Relaxed crystal structures

Ca3SnO (Pm-3m), relaxed in HSE06:
{"group": "Pm-3m", "cell": {"a": 4.828}, "sites": [["Ca", "3c", 0, 0.5, 0.5], ["Sn", "1a", 0, 0, 0], ["O", "1b", 0.5, 0.5, 0.5]]}

Ca3SiO (Pnma), relaxed in HSE06:
{"group": "Pnma", "cell": {"a": 6.647, "b": 9.408, "c": 6.667}, "sites": [["O", "4b", 0, 0, 0.5], ["Si", "4c", 0.006, 0.25, 0.9992], ["Ca", "4c", 0.4981, 0.25, 0.0371], ["Ca", "8d", 0.264, 0.0188, 0.736]]}

Ca3SiO (R-3), relaxed in HSE06:
{"group": "R-3", "cell": {"a": 6.582, "c": 18.678}, "sites": [["Si", "6c", 0, 0, 0.3706], ["O", "6c", 0, 0, 0.1612], ["Ca", "18f", 0.3195, 0.0654, 0.2443]]}

Sr3SiO (Pnma), relaxed in HSE06:
{"group": "Pnma", "cell": {"a": 7.135, "b": 10.083, "c": 7.121}, "sites": [["O", "4b", 0, 0, 0.5], ["Si", "4c", 0.0221, 0.25, 0.9953], ["Sr", "4c", 0.4912, 0.25, 0.0576], ["Sr", "8d", 0.279, 0.03, 0.7207]]}

Mg3SiO (P4/mbm), relaxed in HSE06:
{"group": "P4/mbm", "cell": {"a": 5.91, "c": 4.203}, "sites": [["Mg", "2a", 0, 0, 0], ["Mg", "4h", 0.2234, 0.7234, 0.5], ["Si", "2d", 0, 0.5, 0], ["O", "2b", 0, 0, 0.5]]}

Ba3SiO (Pnma), relaxed in HSE06:
{"group": "Pnma", "cell": {"a": 7.624, "b": 10.743, "c": 7.52}, "sites": [["O", "4b", 0, 0, 0.5], ["Si", "4c", 0.0337, 0.25, 0.9893], ["Ba", "4c", 0.4819, 0.25, 0.0756], ["Ba", "8d", 0.2854, 0.0397, 0.714]]}

Ca3SiO (P63/mmc), relaxed in HSE06:
{"group": "P6_3/mmc", "cell": {"a": 6.634, "c": 5.572}, "sites": [["O", "2a", 0, 0, 0], ["Si", "2d", "1/3", "2/3", 0.75], ["Ca", "6h", 0.1629, 0.3258, 0.25]]}

Sr3SiO (P63cm), relaxed in HSE06:
{"group": "P6_3cm", "cell": {"a": 12.221, "c": 6.035}, "sites": [["O", "2a", 0, 0, 0.08], ["O", "4b", "1/3", "2/3", 0.9746], ["Si", "6c", 0.3353, 0, 0.7635], ["Sr", "6c", 0.1641, 0, 0.3412], ["Sr", "12d", 0.4975, 0.667, 0.2175]]}

Sr3SiO (Pnma), no spin, relaxed in HSE06:
{"group": "Pnma", "cell": {"a": 6.018, "b": 7.075, "c": 12.208}, "sites": [["O", "4c", 0.0477, 0.25, 0.2501], ["Si", "4c", 0.7425, 0.25, 0.5848], ["Sr", "4c", 0.3081, 0.25, 0.4144], ["Sr", "8d", 0.3044, 0.4956, 0.168]]}

Ba3SiO (P63cm), relaxed in HSE06:
{"group": "P6_3cm", "cell": {"a": 12.894, "c": 6.422}, "sites": [["O", "2a", 0, 0, 0.1], ["O", "4b", "1/3", "2/3", 1.0018], ["Si", "6c", 0.337, 0, 0.7882], ["Ba", "6c", 0.1671, 0, 0.3774], ["Ba", "12d", 0.4995, 0.6658, 0.2331]]}

Sr3SiO (P63/m), no spin, relaxed in HSE06:
{"group": "P6_3/m", "cell": {"a": 7.113, "c": 5.93}, "sites": [["Sr", "6h", 0.3253, 0.1148, 0.25], ["Si", "2c", "1/3", "2/3", 0.25], ["O", "2b", 0, 0, 0]]}

Ca3SiO (P63/mmc), relaxed in HSE06:
{"group": "P6_3/mmc", "cell": {"a": 6.653, "c": 10.952}, "sites": [["Si", "2a", 0, 0, 0], ["Si", "2c", "1/3", "2/3", 0.25], ["O", "4f", "1/3", "2/3", 0.6186], ["Ca", "6g", 0.5, 0, 0], ["Ca", "6h", 0.8303, 0.6606, 0.25]]}

Sr3SiO (P63/m), relaxed in HSE06:
{"group": "P6_3/m", "cell": {"a": 7.115, "c": 5.929}, "sites": [["Sr", "6h", 0.3253, 0.1145, 0.25], ["Si", "2c", "1/3", "2/3", 0.25], ["O", "2b", 0, 0, 0]]}
